Relaxed structures: Pm-3m FeCo(110) on R-3m Ba3As2O8(01-12)

4 cells of FeCo(110) on 1 of Ba3As2O8(01-12), with [001] along [2-1-10]; the film is strained by +1.7% and −2.4% in the plane and +0.4% along its normal. The learned potential PET-MAD placed the film on the substrate, for up to three pairs of terminations. DFT then relaxed up to 6 Å on each side of the interface, with the rest of the substrate held and the rest of the film rigid, and the same atoms of each slab alone.

The interface (8 As, 12 Ba, 24 Co, 24 Fe and 32 O atoms), relaxed in r2SCAN+rVV10:
100
Lattice="5.7519 0 0 0 7.8091 0 0 0 43.2" pbc="T T F"
O 5.748 6.041 6.66
Ba 2.874 5.348 7.179
O 5.743 1.013 7.442
As 5.748 7.21 7.878
O 1.447 3.78 8.742
O 4.304 3.78 8.743
Ba 2.877 1.481 8.9
O 1.406 6.942 8.855
O 4.342 6.939 8.86
As 0 3.589 9.611
O 0.002 2.083 10.386
Ba 2.877 5.319 10.726
O 5.75 4.791 10.829
O 2.876 0.257 11.275
Ba 0.001 7.519 11.408
O 2.877 2.972 11.766
As 2.876 1.452 12.487
O 1.488 5.877 13.192
O 4.264 5.877 13.192
Ba 0 3.573 13.325
O 1.488 1.268 13.459
O 4.264 1.268 13.459
As 2.876 5.693 14.164
O 2.876 4.159 14.884
Ba 0 7.438 15.178
O 2.876 6.899 15.368
O 0 2.364 15.791
Ba 2.876 1.825 15.981
O 0 5.104 16.275
As 0 3.571 16.995
O 1.388 0.186 17.7
O 4.364 0.186 17.7
Ba 2.876 5.691 17.834
O 1.388 3.387 17.967
O 4.364 3.387 17.967
As 0 0.002 18.672
O 5.746 6.271 19.348
Ba 2.883 1.72 19.749
O 5.747 1.171 19.907
O 2.899 4.451 20.273
Ba 0.013 3.943 20.392
O 2.813 7.197 20.775
As 2.872 5.663 21.475
O 1.492 2.236 22.27
O 1.438 5.443 22.334
O 4.319 5.508 22.325
O 4.226 2.113 22.408
Ba 0.087 7.736 22.39
As 2.805 2.049 23.343
Ba 5.69 3.964 23.875
O 2.607 0.557 24.126
O 2.814 3.412 24.366
Fe 2.762 0.024 26.162
Fe 2.769 3.848 26.336
Fe 5.63 7.77 26.601
Co 1.271 1.93 26.719
Co 4.257 1.921 26.715
Co 1.315 5.839 26.676
Co 4.209 5.838 26.673
Fe 5.642 3.898 26.77
Fe 2.763 1.921 28.549
Fe 2.763 5.839 28.535
Fe 5.64 1.918 28.594
Co 1.357 3.883 28.62
Co 4.173 3.884 28.619
Fe 5.639 5.846 28.575
Co 1.342 7.784 28.573
Co 4.183 7.783 28.573
Co 1.329 1.927 30.59
Co 4.198 1.928 30.59
Fe 2.764 3.883 30.587
Fe 5.64 3.881 30.576
Co 1.326 5.836 30.583
Co 4.201 5.835 30.583
Fe 2.763 7.783 30.562
Fe 5.639 7.785 30.558
Fe 2.764 1.928 32.572
Fe 5.64 1.928 32.572
Co 1.326 3.88 32.572
Co 4.202 3.88 32.572
Fe 2.764 5.832 32.572
Fe 5.64 5.832 32.572
Co 1.326 7.784 32.572
Co 4.202 7.784 32.572
Co 1.326 1.928 34.579
Co 4.202 1.928 34.579
Fe 2.764 3.88 34.579
Fe 5.64 3.88 34.579
Co 1.326 5.832 34.579
Co 4.202 5.832 34.579
Fe 2.764 7.784 34.579
Fe 5.64 7.784 34.579
Fe 2.764 1.928 36.586
Fe 5.64 1.928 36.586
Co 1.326 3.88 36.586
Co 4.202 3.88 36.586
Fe 2.764 5.832 36.586
Fe 5.64 5.832 36.586
Co 1.326 7.784 36.586
Co 4.202 7.784 36.586

The strained slab of Pm-3m FeCo(110) alone (24 Co and 24 Fe atoms), relaxed in r2SCAN+rVV10:
48
Lattice="5.7519 0 0 0 7.8091 0 0 0 23.04" pbc="T T F"
Fe 2.767 3.84 6.507
Fe 5.643 3.84 6.507
Fe 2.767 7.745 6.507
Fe 5.643 7.745 6.507
Co 1.329 1.888 6.63
Co 4.205 1.888 6.63
Co 1.329 5.793 6.63
Co 4.205 5.793 6.63
Fe 2.767 1.888 8.515
Fe 5.643 1.888 8.515
Co 1.329 3.84 8.54
Co 4.205 3.84 8.54
Fe 2.767 5.793 8.515
Fe 5.643 5.793 8.515
Co 1.329 7.745 8.54
Co 4.205 7.745 8.54
Co 1.329 1.888 10.535
Co 4.205 1.888 10.535
Fe 2.767 3.84 10.529
Fe 5.643 3.84 10.529
Co 1.329 5.793 10.535
Co 4.205 5.793 10.535
Fe 2.767 7.745 10.529
Fe 5.643 7.745 10.529
Fe 2.767 1.888 12.524
Fe 5.643 1.888 12.524
Co 1.329 3.84 12.524
Co 4.205 3.84 12.524
Fe 2.767 5.793 12.524
Fe 5.643 5.793 12.524
Co 1.329 7.745 12.524
Co 4.205 7.745 12.524
Co 1.329 1.888 14.531
Co 4.205 1.888 14.531
Fe 2.767 3.84 14.531
Fe 5.643 3.84 14.531
Co 1.329 5.793 14.531
Co 4.205 5.793 14.531
Fe 2.767 7.745 14.531
Fe 5.643 7.745 14.531
Fe 2.767 1.888 16.538
Fe 5.643 1.888 16.538
Co 1.329 3.84 16.538
Co 4.205 3.84 16.538
Fe 2.767 5.793 16.538
Fe 5.643 5.793 16.538
Co 1.329 7.745 16.538
Co 4.205 7.745 16.538
